Relaxed structures from a DFT study of these cases:
- MoCl5 adsorbed on a full inhibitor layer of 1-octanethiol (bound by OctSH + OH* → C8H17S* + H2O; 4.5 per nm²) on amorphous Al2O3 with 7.2 OH per nm²
- the reaction [C8H17S]* + MoCl5 → Cl* + [C8H17S]MoCl4 at a full inhibitor layer of 1-octanethiol (bound by OctSH + OH* → C8H17S* + H2O; 4.5 per nm²) on amorphous Al2O3 with 7.2 OH per nm²
- the reaction O-H* + MoCl5 → O-MoCl4* + HCl at a full inhibitor layer of 1-octanethiol (bound by OctSH + OH* → C8H17S* + H2O; 4.5 per nm²) on amorphous Al2O3 with 7.2 OH per nm²
- the reaction MoCl5 → MoCl4* + Cl* at a full inhibitor layer of 1-octanethiol (bound by OctSH + OH* → C8H17S* + H2O; 4.5 per nm²) on amorphous Al2O3 with 7.2 OH per nm²
- MoCl5 adsorbed on a full inhibitor layer of 1-octanethiol (bound by OctSH + OH* → C8H17S* + H2O; 4.5 per nm²), less one molecule per cell, on amorphous Al2O3 with 7.2 OH per nm²
- the reaction [C8H17S]* + MoCl5 → Cl* + [C8H17S]MoCl4 at a full inhibitor layer of 1-octanethiol (bound by OctSH + OH* → C8H17S* + H2O; 4.5 per nm²), less one molecule per cell, on amorphous Al2O3 with 7.2 OH per nm²
- the reaction MoCl5 → MoCl4* + Cl* at a full inhibitor layer of 1-octanethiol (bound by OctSH + OH* → C8H17S* + H2O; 4.5 per nm²), less one molecule per cell, on amorphous Al2O3 with 7.2 OH per nm²
- the reaction O-H* + MoCl5 → O-MoCl4* + HCl at a full inhibitor layer of 1-octanethiol (bound by OctSH + OH* → C8H17S* + H2O; 4.5 per nm²), less one molecule per cell, on amorphous Al2O3 with 7.2 OH per nm²

They can include metastable forms and reference structures, such as a clean host or a free molecule. Learned potentials proposed many of the starting structures, and made any amorphous part.

A slab (Al36C32Cl5H78MoO57S4, net moment 1 μB), relaxed in r2SCAN+rVV10 with the first 52 atoms held:
213
Lattice="10.3634 0 0 -0.0736 10.699 0 0 0 35" pbc="T T F"
H 0.559 4.656 6
H 9.607 0.713 6.199
H 5.632 10.403 6.731
O 0.467 5.129 6.829
O 9.748 10.666 6.761
H 9.216 6.821 7.071
O 5.081 10.394 7.52
H 5.85 3.325 7.611
H 1.074 0.032 7.696
O 8.667 6.339 7.703
O 9.895 2.857 7.856
O 7.309 9.059 7.923
O 7.394 1.112 8.008
O 5.21 2.731 8.013
O 2.407 3.369 8.13
Al 9.449 4.684 8.081
Al 1.776 5.05 8.104
O 2.843 6.349 8.106
Al 8.641 10.293 8.097
O 1.708 0.529 8.281
Al 1.059 2.227 8.485
Al 5.694 1.061 8.626
O 7.882 4.029 8.639
O 9.609 8.793 8.656
Al 8.473 2.212 8.85
Al 5.698 9.097 8.78
Al 8.071 7.672 8.858
O 3.776 9.044 9.201
Al 3.864 3.176 9.336
O 0.419 4.942 9.326
O 9.387 0.712 9.424
Al 3.141 7.388 9.432
O 4.031 1.361 9.509
O 6.329 7.542 9.528
Al 2.936 10.63 9.5
O 5.972 10.427 9.972
Al 6.879 4.149 10.114
O 0.801 2.328 10.245
O 5.134 4.168 10.174
Al 10.305 8.272 10.16
O 1.593 7.613 10.329
O 9.011 7.104 10.36
O 7.605 2.534 10.503
O 2.728 4.054 10.619
Al 0.226 0.58 10.739
O 4.096 6.629 10.674
Al 0.954 4.024 10.781
O 1.936 10.629 10.955
O 7.274 5.504 11.122
Al 5.875 6.843 11.183
O 9.971 9.604 11.252
Al 4.009 4.947 11.604
Al 8.879 5.937 11.713
Al 5.893 10.112 11.654
O 10.067 4.592 11.923
Al 8.04 1.858 12.098
Al 2.006 7.237 12.056
O 9.734 1.296 12.18
O 6.416 8.461 12.204
O 6.887 0.586 12.576
O 2.494 5.624 12.593
O 5.234 6.002 12.632
O 4.438 10.527 12.643
O 0.344 7.471 12.696
Al 2.575 10.455 12.668
O 4.483 3.623 12.824
Al 10.147 9.161 12.9
O 2.774 8.55 12.986
O 7.632 3.169 13.164
O 2.354 1.484 13.292
O 8.656 5.988 13.509
O 0.933 10.275 13.521
Al 0.417 1.29 13.672
Al 6.045 3.442 13.79
Al 9.669 4.42 13.814
Al 3.571 2.548 13.875
Al 7.145 8.491 13.891
Al 5.632 0.35 14.023
O 8.897 8.651 13.991
O 0.175 2.949 14.196
Al 2.275 5.312 14.334
Al 5.179 6.193 14.345
Al 9.964 7.04 14.449
O 5.185 1.972 14.485
O 0.597 5.55 14.554
Al 2.755 8.219 14.747
O 6.794 10.012 14.802
O 9.456 0.91 14.906
O 6.046 4.764 14.942
O 3.481 6.582 14.855
O 6.509 7.201 14.859
O 2.819 3.746 14.982
O 1.039 8.059 15.288
O 8.71 4.199 15.405
Al 7.606 5.634 15.472
S 3.78 10.035 15.542
Al 9.471 2.602 15.726
H 2.238 3.405 15.738
Al 8.237 10.586 15.728
O 8.948 6.798 15.947
H 0.692 8.726 15.9
H 8.784 7.652 16.4
O 8.958 9.356 16.747
S 7.519 1.674 16.936
S 0.894 2.416 17.121
C 4.201 10.022 17.334
H 4.753 0.295 17.479
H 4.941 9.234 17.495
H 9.15 9.594 17.658
S 6.664 5.832 17.801
Cl 4.644 3.195 17.939
Cl 3.116 6.02 17.929
H 2.173 10.499 17.866
H 9.696 6.177 18.212
H 7.864 7.842 18.208
H 2.651 8.82 18.209
C 2.988 9.863 18.232
H 9.818 3.713 18.53
H 9.099 0.928 18.593
C 8.104 1.372 18.647
C 0.483 3.367 18.637
H 1.128 4.248 18.658
C 7.754 6.918 18.781
H 8.211 2.363 19.088
C 9.1 6.298 19.12
H 6.949 10.243 19.082
Mo 4.879 5.094 19.244
C 7.16 0.551 19.499
H 6.176 1.03 19.511
H 8.928 5.302 19.534
H 3.602 0.645 19.693
H 7.195 7.154 19.682
C 3.327 10.266 19.667
H 0.135 1.606 19.838
H 9.922 8.175 19.844
C 0.661 2.561 19.909
H 1.721 2.323 20.03
H 4.246 9.762 19.983
H 0.524 6.757 20.204
C 9.854 7.124 20.163
Cl 4.866 7.156 20.335
H 1.292 10.449 20.304
Cl 6.532 4.209 20.634
H 1.988 8.86 20.591
C 2.201 9.935 20.639
Cl 3.354 4.289 20.808
C 7.709 0.482 20.92
H 8.6 10.654 20.927
C 0.162 3.326 21.13
H 9.437 3.455 21.073
H 0.593 4.335 21.12
H 7.92 1.506 21.248
C 9.238 7.036 21.556
H 8.233 7.475 21.565
H 6.632 9.445 21.705
H 5.753 0.22 21.767
H 9.102 5.977 21.807
C 6.69 10.52 21.915
H 3.106 0.593 22.098
C 2.511 10.324 22.086
H 4.266 9.08 22.311
H 1.61 2.406 22.391
C 0.543 2.641 22.434
H 10.162 8.769 22.448
H 0.018 1.679 22.517
H 0.738 7.294 22.589
C 10.08 7.692 22.642
H 1.575 10.488 22.63
C 3.332 9.288 22.842
H 2.782 8.339 22.855
H 7.557 2.194 23.265
C 7.181 0.062 23.363
H 8.17 10.514 23.484
H 5.892 1.769 23.594
H 0.765 4.455 23.553
C 0.263 3.485 23.669
H 9.552 3.7 23.728
C 6.93 1.493 23.829
C 9.525 7.437 24.04
H 6.561 10.076 24.02
H 8.508 7.846 24.113
H 9.428 6.354 24.172
H 2.541 1.897 24.265
C 3.653 9.702 24.272
H 4.274 10.606 24.256
H 0.23 10.033 24.393
H 5.261 8.269 24.541
H 2.752 3.548 24.807
H 2.727 9.986 24.785
C 2.237 2.608 25.039
C 0.729 2.835 24.971
H 1.063 7.708 25.009
H 0.215 1.875 25.104
C 4.354 8.599 25.054
H 7.589 3.825 25.236
H 3.709 7.723 25.157
C 0.019 8.005 25.17
C 7.175 1.698 25.317
C 10.292 9.52 25.309
H 5.897 3.438 25.534
H 9.267 9.825 25.537
H 8.205 1.413 25.559
C 6.923 3.134 25.759
H 0.424 3.463 25.816
H 6.529 1.015 25.883
H 10.078 7.546 26.115
H 4.635 8.928 26.057
H 0.57 9.885 26.114
H 3.771 1.91 26.415
C 2.694 2.088 26.395
H 2.198 1.145 26.639
H 7.083 3.262 26.83
H 2.457 2.799 27.191

A slab (Al36C32H78O57S4), relaxed in r2SCAN+rVV10 with the first 52 atoms held:
207
Lattice="10.3634 0 0 -0.0736 10.699 0 0 0 32.5" pbc="T T F"
H 0.559 4.656 6
H 9.607 0.713 6.199
H 5.632 10.403 6.731
O 0.467 5.129 6.829
O 9.748 10.666 6.761
H 9.216 6.821 7.071
O 5.081 10.394 7.52
H 5.85 3.325 7.611
H 1.074 0.032 7.696
O 8.667 6.339 7.703
O 9.895 2.857 7.856
O 7.309 9.059 7.923
O 7.394 1.112 8.008
O 5.21 2.731 8.013
O 2.407 3.369 8.13
Al 9.449 4.684 8.081
Al 1.776 5.05 8.104
O 2.843 6.349 8.106
Al 8.641 10.293 8.097
O 1.708 0.529 8.281
Al 1.059 2.227 8.485
Al 5.694 1.061 8.626
O 7.882 4.029 8.639
O 9.609 8.793 8.656
Al 8.473 2.212 8.85
Al 5.698 9.097 8.78
Al 8.071 7.672 8.858
O 3.776 9.044 9.201
Al 3.864 3.176 9.336
O 0.419 4.942 9.326
O 9.387 0.712 9.424
Al 3.141 7.388 9.432
O 4.031 1.361 9.509
O 6.329 7.542 9.528
Al 2.936 10.63 9.5
O 5.972 10.427 9.972
Al 6.879 4.149 10.114
O 0.801 2.328 10.245
O 5.134 4.168 10.174
Al 10.305 8.272 10.16
O 1.593 7.613 10.329
O 9.011 7.104 10.36
O 7.605 2.534 10.503
O 2.728 4.054 10.619
Al 0.226 0.58 10.739
O 4.096 6.629 10.674
Al 0.954 4.024 10.781
O 1.936 10.629 10.955
O 7.274 5.504 11.122
Al 5.875 6.843 11.183
O 9.971 9.604 11.252
Al 4.009 4.947 11.604
Al 8.887 5.928 11.694
Al 5.9 10.111 11.654
O 10.056 4.566 11.909
Al 8.049 1.866 12.094
Al 1.998 7.24 12.051
O 9.735 1.286 12.191
O 6.422 8.467 12.209
O 6.887 0.604 12.568
O 2.485 5.625 12.586
O 5.225 6.007 12.646
O 4.44 10.539 12.645
O 0.351 7.478 12.704
Al 2.574 10.45 12.662
O 4.503 3.615 12.807
Al 10.136 9.152 12.907
O 2.781 8.548 12.976
O 7.667 3.183 13.174
O 2.358 1.476 13.313
O 8.669 6.009 13.454
O 0.932 10.267 13.526
Al 0.415 1.285 13.684
Al 6.065 3.467 13.786
Al 9.578 4.41 13.809
Al 3.589 2.549 13.858
Al 7.126 8.472 13.919
Al 5.648 0.367 14.007
O 8.887 8.659 14.017
O 0.132 2.944 14.2
Al 2.236 5.306 14.313
Al 5.182 6.198 14.371
O 5.201 1.982 14.488
Al 9.905 7.007 14.451
O 0.56 5.526 14.564
Al 2.733 8.202 14.726
O 6.796 10.038 14.804
O 3.444 6.559 14.892
O 6.422 7.264 14.922
O 9.483 0.889 14.966
O 2.806 3.741 14.956
O 6.03 4.757 14.963
O 1.021 8.039 15.297
O 8.68 4.176 15.44
S 3.777 10.002 15.558
Al 9.464 2.599 15.731
H 2.191 3.37 15.668
Al 8.24 10.557 15.749
Al 7.524 5.531 15.814
H 0.672 8.743 15.863
O 8.896 6.765 15.966
H 8.727 7.617 16.42
O 8.906 9.318 16.792
S 7.536 1.65 17.015
S 0.928 2.438 17.112
H 4.955 8.798 17.284
C 4.35 9.708 17.273
H 5 10.56 17.486
H 8.957 9.495 17.733
S 6.566 5.503 17.867
H 2.512 10.503 18.038
H 2.595 8.743 18.064
C 3.178 9.657 18.239
H 9.449 6.274 18.326
H 7.448 7.715 18.339
H 1.298 4.408 18.458
H 9.258 1.013 18.592
C 0.692 3.508 18.581
H 10.012 3.824 18.607
C 8.25 1.425 18.686
C 7.442 6.758 18.872
H 8.347 2.437 19.085
C 8.86 6.347 19.244
H 7.209 10.268 19.252
C 7.381 0.601 19.616
H 6.37 1.022 19.627
H 8.82 5.337 19.666
C 3.63 9.712 19.694
H 2.146 2.521 19.809
H 6.831 6.896 19.768
H 0.546 1.812 19.884
C 1.079 2.769 19.85
H 4.325 8.89 19.902
H 4.191 10.642 19.852
H 9.428 8.321 19.963
H 0.273 7.074 20.201
C 9.557 7.265 20.249
H 1.71 10.416 20.325
H 1.955 8.702 20.604
C 2.45 9.679 20.661
H 8.966 0.192 21.028
C 7.954 0.621 21.029
C 0.779 3.546 21.126
H 1.275 4.525 21.097
H 10.065 3.75 21.186
H 8.07 1.667 21.332
C 9.103 7.057 21.69
H 8.052 7.348 21.81
H 7.056 9.506 21.832
H 6.05 0.187 21.937
H 9.144 5.983 21.91
H 3.456 0.229 22.14
C 2.83 9.979 22.107
C 7.025 10.58 22.051
H 4.567 8.693 22.202
H 2.294 2.557 22.266
H 0.714 1.81 22.396
C 1.227 2.782 22.365
H 0.651 7.53 22.54
H 9.887 8.874 22.551
C 9.961 7.791 22.713
H 1.92 10.142 22.695
H 3.089 7.955 22.788
C 3.659 8.893 22.782
H 7.71 2.288 23.354
C 7.542 0.136 23.49
H 1.498 4.489 23.645
H 8.548 10.663 23.572
C 0.974 3.524 23.671
H 10.269 3.76 23.747
H 6.138 1.723 23.882
C 7.217 1.541 23.987
H 3.15 1.735 24.143
H 9.554 6.342 24.228
C 9.599 7.434 24.152
C 4.052 9.257 24.207
H 6.994 10.106 24.158
H 4.636 10.186 24.188
H 5.749 7.912 24.334
H 8.589 7.799 24.378
H 0.452 9.99 24.442
H 3.475 3.336 24.778
H 3.148 9.484 24.784
C 1.408 2.749 24.914
H 1.229 7.633 24.93
C 4.847 8.16 24.901
H 0.836 1.814 24.977
C 2.898 2.42 24.958
H 4.256 7.245 24.988
C 0.216 7.959 25.199
H 7.896 3.926 25.288
C 7.629 1.781 25.434
C 0.192 9.473 25.369
H 8.698 1.567 25.544
H 9.562 9.814 25.67
H 1.145 3.327 25.808
H 6.281 3.442 25.801
C 7.344 3.204 25.895
H 5.154 8.456 25.906
H 7.108 1.066 26.081
H 0.901 9.798 26.134
H -0.008 7.491 26.163
H 4.385 1.542 26.282
C 3.323 1.796 26.28
H 2.763 0.878 26.475
H 7.63 3.357 26.937
H 3.14 2.477 27.115

A slab (Al36C32H78O57S4), relaxed in r2SCAN+rVV10 with the first 52 atoms held:
207
Lattice="10.3634 0 0 -0.0736 10.699 0 0 0 32.5" pbc="T T F"
H 0.559 4.656 6
H 9.607 0.713 6.199
H 5.632 10.403 6.731
O 0.467 5.129 6.829
O 9.748 10.666 6.761
H 9.216 6.821 7.071
O 5.081 10.394 7.52
H 5.85 3.325 7.611
H 1.074 0.032 7.696
O 8.667 6.339 7.703
O 9.895 2.857 7.856
O 7.309 9.059 7.923
O 7.394 1.112 8.008
O 5.21 2.731 8.013
O 2.407 3.369 8.13
Al 9.449 4.684 8.081
Al 1.776 5.05 8.104
O 2.843 6.349 8.106
Al 8.641 10.293 8.097
O 1.708 0.529 8.281
Al 1.059 2.227 8.485
Al 5.694 1.061 8.626
O 7.882 4.029 8.639
O 9.609 8.793 8.656
Al 8.473 2.212 8.85
Al 5.698 9.097 8.78
Al 8.071 7.672 8.858
O 3.776 9.044 9.201
Al 3.864 3.176 9.336
O 0.419 4.942 9.326
O 9.387 0.712 9.424
Al 3.141 7.388 9.432
O 4.031 1.361 9.509
O 6.329 7.542 9.528
Al 2.936 10.63 9.5
O 5.972 10.427 9.972
Al 6.879 4.149 10.114
O 0.801 2.328 10.245
O 5.134 4.168 10.174
Al 10.305 8.272 10.16
O 1.593 7.613 10.329
O 9.011 7.104 10.36
O 7.605 2.534 10.503
O 2.728 4.054 10.619
Al 0.226 0.58 10.739
O 4.096 6.629 10.674
Al 0.954 4.024 10.781
O 1.936 10.629 10.955
O 7.274 5.504 11.122
Al 5.875 6.843 11.183
O 9.971 9.604 11.252
Al 4.009 4.947 11.604
Al 8.893 5.925 11.695
Al 5.898 10.126 11.655
O 10.041 4.538 11.899
Al 1.984 7.223 12.046
Al 8.064 1.873 12.089
O 9.742 1.278 12.213
O 6.424 8.49 12.197
O 6.881 0.634 12.56
O 2.47 5.61 12.583
O 5.222 6.003 12.648
O 0.322 7.44 12.677
Al 2.582 10.433 12.66
O 4.448 10.55 12.661
O 4.523 3.61 12.795
Al 10.13 9.123 12.904
O 2.766 8.537 12.959
O 7.711 3.208 13.174
O 2.382 1.449 13.348
O 8.637 5.952 13.45
O 0.932 10.244 13.516
Al 0.444 1.266 13.701
Al 6.087 3.505 13.766
Al 9.508 4.331 13.789
Al 3.608 2.554 13.859
Al 7.088 8.528 13.928
Al 5.665 0.402 14.014
O 8.86 8.614 13.992
O 0.153 2.927 14.21
Al 2.196 5.299 14.31
Al 5.168 6.246 14.373
Al 9.841 6.959 14.433
O 5.231 2.02 14.502
O 0.513 5.49 14.565
Al 2.704 8.206 14.715
O 6.85 10.129 14.82
O 2.816 3.746 14.942
O 6.084 4.814 14.939
O 3.402 6.555 14.889
O 6.212 7.468 14.928
O 9.602 0.868 15.074
O 0.972 8.019 15.257
O 8.68 4.051 15.488
S 3.762 9.985 15.606
H 2.222 3.373 15.683
Al 9.609 2.569 15.818
H 0.606 8.72 15.819
Al 8.289 10.569 15.804
Al 7.548 5.34 15.941
O 8.792 6.686 15.947
H 8.635 7.537 16.409
O 8.928 9.222 16.731
H 0.243 5.096 16.985
H 4.476 8.258 17.133
H 5.554 9.649 17.133
C 4.505 9.349 17.167
S 7.777 1.557 17.28
S 0.989 2.804 17.273
H 2.76 5.106 17.367
H 1.433 7.216 17.673
H 9.035 9.351 17.675
H 3.997 1.293 17.767
C 0.72 4.553 17.802
H 6.867 7.758 17.903
S 6.581 5.353 17.962
C 2.036 5.211 18.184
H 2.705 9.806 18.24
C 3.785 9.924 18.372
C 1.878 6.69 18.527
H 0.027 4.532 18.645
C 4.197 0.679 18.655
H 9.643 0.975 18.721
C 7.011 6.988 18.666
H 2.878 7.117 18.668
H 5.275 0.763 18.839
C 8.557 0.906 18.828
H 8.188 10.556 18.912
H 2.475 4.686 19.037
H 8.067 7 18.961
H 4.055 9.316 19.242
H 0.657 9.04 19.343
H 4.007 3.269 19.395
H 8.412 3.659 19.408
H 2.363 1.319 19.574
H 0.018 6.63 19.636
H 5.076 7.208 19.557
H 6.25 9.421 19.732
C 3.424 1.245 19.839
C 1.052 6.965 19.779
C 6.125 7.275 19.869
H 6.979 1.681 20.043
C 8.072 1.636 20.068
C 1.064 8.436 20.168
C 3.94 2.611 20.27
C 8.622 3.038 20.286
H 2.102 8.765 20.285
H 9.712 2.99 20.406
C 6.39 8.639 20.49
H 4.971 2.508 20.632
H 1.451 6.369 20.61
H 6.262 6.489 20.62
H 3.486 0.549 20.687
H 7.442 8.707 20.798
H 8.331 1.013 20.934
H 0.145 0.153 21.035
H 2.075 3.416 20.991
H 3.719 5.295 20.968
H 8.398 5.732 21.063
H 6.898 3.751 21.325
H 9.611 8.485 21.321
C 3.101 3.27 21.356
C 0.304 8.752 21.445
H 4.443 8.872 21.384
H 5.757 0.367 21.476
C 7.975 3.668 21.514
C 5.496 8.942 21.688
C 3.675 4.604 21.82
C 8.505 5.04 21.909
C 0.423 10.214 21.855
H 1.482 10.46 21.985
H 4.715 4.452 22.13
H 9.58 4.981 22.12
H 3.019 2.593 22.217
H 0.678 8.114 22.257
C 5.766 10.319 22.275
H 8.08 2.987 22.37
H 5.64 8.169 22.454
H 6.807 10.365 22.617
H 1.848 5.399 22.686
H 8.067 7.685 22.728
H 6.695 5.625 22.917
C 2.893 5.234 22.965
H 8.961 10.306 23.02
H 3.88 0.009 23.075
H 5.233 2.131 23.118
C 7.773 5.597 23.127
C 10.023 10.539 23.13
H 3.315 6.197 23.259
C 4.922 0.027 23.418
H 10.182 0.897 23.393
C 8.226 6.986 23.556
H 9.307 6.978 23.736
H 2.897 4.583 23.843
C 5.25 1.418 23.951
H 7.894 4.9 23.966
H 0.036 9.951 23.971
H 4.916 9.993 24.232
H 6.279 1.423 24.331
H 6.419 7.513 24.633
H 3.265 1.898 24.676
C 7.5 7.492 24.795
C 4.295 1.88 25.042
H 7.816 8.502 25.063
H 4.541 2.884 25.393
H 7.69 6.843 25.653
H 4.326 1.208 25.903

A slab (Al36C32H78O57S4), relaxed in r2SCAN+rVV10 with the first 52 atoms held:
207
Lattice="10.3634 0 0 -0.0736 10.699 0 0 0 32.5" pbc="T T F"
H 0.559 4.656 6
H 9.607 0.713 6.199
H 5.632 10.403 6.731
O 0.467 5.129 6.829
O 9.748 10.666 6.761
H 9.216 6.821 7.071
O 5.081 10.394 7.52
H 5.85 3.325 7.611
H 1.074 0.032 7.696
O 8.667 6.339 7.703
O 9.895 2.857 7.856
O 7.309 9.059 7.923
O 7.394 1.112 8.008
O 5.21 2.731 8.013
O 2.407 3.369 8.13
Al 9.449 4.684 8.081
Al 1.776 5.05 8.104
O 2.843 6.349 8.106
Al 8.641 10.293 8.097
O 1.708 0.529 8.281
Al 1.059 2.227 8.485
Al 5.694 1.061 8.626
O 7.882 4.029 8.639
O 9.609 8.793 8.656
Al 8.473 2.212 8.85
Al 5.698 9.097 8.78
Al 8.071 7.672 8.858
O 3.776 9.044 9.201
Al 3.864 3.176 9.336
O 0.419 4.942 9.326
O 9.387 0.712 9.424
Al 3.141 7.388 9.432
O 4.031 1.361 9.509
O 6.329 7.542 9.528
Al 2.936 10.63 9.5
O 5.972 10.427 9.972
Al 6.879 4.149 10.114
O 0.801 2.328 10.245
O 5.134 4.168 10.174
Al 10.305 8.272 10.16
O 1.593 7.613 10.329
O 9.011 7.104 10.36
O 7.605 2.534 10.503
O 2.728 4.054 10.619
Al 0.226 0.58 10.739
O 4.096 6.629 10.674
Al 0.954 4.024 10.781
O 1.936 10.629 10.955
O 7.274 5.504 11.122
Al 5.875 6.843 11.183
O 9.971 9.604 11.252
Al 4.009 4.947 11.604
Al 8.886 5.928 11.691
Al 5.893 10.112 11.658
O 10.059 4.57 11.909
Al 2.012 7.239 12.044
Al 8.042 1.861 12.097
O 9.731 1.28 12.204
O 6.412 8.464 12.219
O 6.89 0.591 12.577
O 2.494 5.626 12.589
O 5.229 6.003 12.637
O 4.439 10.542 12.65
O 0.368 7.477 12.692
Al 2.575 10.454 12.664
O 4.483 3.619 12.82
Al 10.148 9.153 12.901
O 2.781 8.552 12.969
O 7.637 3.179 13.162
O 2.357 1.465 13.345
O 8.678 6.012 13.451
O 0.931 10.269 13.537
Al 0.402 1.289 13.712
Al 6.047 3.451 13.795
Al 9.593 4.419 13.807
Al 3.578 2.55 13.877
Al 7.148 8.475 13.917
Al 5.656 0.35 14.027
O 8.9 8.614 13.981
O 0.132 2.958 14.202
Al 2.25 5.307 14.315
Al 5.185 6.197 14.351
Al 9.924 7.025 14.416
O 5.185 1.969 14.49
O 0.576 5.539 14.569
Al 2.726 8.214 14.721
O 6.824 10.023 14.814
O 3.46 6.57 14.887
O 6.502 7.198 14.899
O 9.506 0.918 15.03
O 2.796 3.742 14.98
O 5.989 4.747 14.969
O 1.018 8.05 15.293
O 8.659 4.198 15.399
S 3.847 9.938 15.602
H 2.156 3.416 15.699
Al 7.498 5.565 15.744
Al 9.446 2.634 15.758
Al 8.25 10.578 15.817
H 0.63 8.741 15.86
O 8.965 6.76 15.987
H 9.526 6.333 16.647
H 1.343 0.623 16.795
H 8.76 8.514 16.837
O 9.033 9.439 16.835
H 5.458 8.667 16.881
S 7.469 1.696 16.964
C 4.591 9.276 17.146
S 0.76 2.928 17.283
H 4.65 5.102 17.3
H 3.494 7.471 17.584
C 1.298 1.22 17.71
H 3.384 1.676 17.685
H 4.933 10.164 17.678
H 5.573 3.687 17.792
S 6.909 5.71 17.911
H 2.577 8.95 17.855
C 5.364 4.732 18.04
C 3.57 8.498 17.964
H 0.543 0.766 18.352
C 2.663 1.229 18.381
H 2.97 0.188 18.515
C 7.933 1.47 18.726
H 8.955 1.099 18.777
H 6.95 10.242 18.99
H 7.913 2.475 19.154
H 5.958 0.901 19.359
H 3.738 4.467 19.383
C 4.764 4.848 19.429
C 3.934 8.474 19.442
C 6.988 0.534 19.456
H 4.889 7.952 19.572
C 2.775 1.936 19.729
H 2.298 2.92 19.666
H 4.689 5.903 19.702
H 4.104 9.502 19.786
H 3.838 2.123 19.901
H 2.642 6.82 19.93
H 5.65 3.059 20.228
H 1.916 8.397 20.183
C 2.851 7.832 20.297
H 0.231 0.489 20.519
C 5.508 4.105 20.531
H 6.513 4.524 20.657
H 0.345 2.214 20.81
H 2.589 0.158 20.938
C 7.363 0.424 20.929
H 8.376 0.014 21.009
C 2.236 1.196 20.953
C 0.719 1.241 21.15
H 6.288 9.254 21.316
H 7.405 1.43 21.366
H 3.677 3.951 21.638
C 6.338 10.261 21.747
H 5.321 10.672 21.68
H 2.697 1.652 21.84
C 4.736 4.152 21.845
C 3.232 7.77 21.768
H 4.219 7.299 21.863
H 3.354 8.789 22.155
H 4.771 5.17 22.252
H 2.16 5.976 22.265
H 5.166 2.151 22.492
H 1.232 7.446 22.5
H -0.037 9.594 22.529
C 0.309 1.021 22.604
C 2.231 7.01 22.625
H 9.602 1.221 22.725
C 5.207 3.168 22.905
H 1.589 10.078 22.965
C 0.533 10.318 23.125
H 0.829 1.758 23.231
H 6.26 3.353 23.154
C 6.754 10.174 23.209
H 7.756 9.73 23.27
H 6.922 0.491 23.616
H 5.712 8.352 23.699
H 3.302 3.092 23.891
H 4.787 9.805 23.998
C 2.599 7.006 24.102
C 5.795 9.377 24.08
C 4.357 3.229 24.167
H 3.614 6.609 24.217
H 2.64 8.04 24.465
H 4.424 4.233 24.606
H 1.628 5.147 24.643
C 0.197 10.157 24.601
H 4.689 1.195 24.756
H 9.515 10.411 24.795
H 0.612 6.573 24.854
H 0.362 9.135 24.946
C 1.633 6.195 24.953
H 0.889 0.12 25.213
C 4.732 2.19 25.213
H 5.775 2.339 25.516
C 6.21 9.345 25.546
H 7.188 8.858 25.632
H 6.352 10.374 25.897
H 1.899 6.228 26.012
H 5.044 7.605 26.113
H 2.787 2.05 26.156
C 3.828 2.229 26.437
C 5.197 8.638 26.435
H 4.227 9.14 26.392
H 3.871 3.204 26.927
H 4.109 1.472 27.171
H 5.517 8.619 27.478
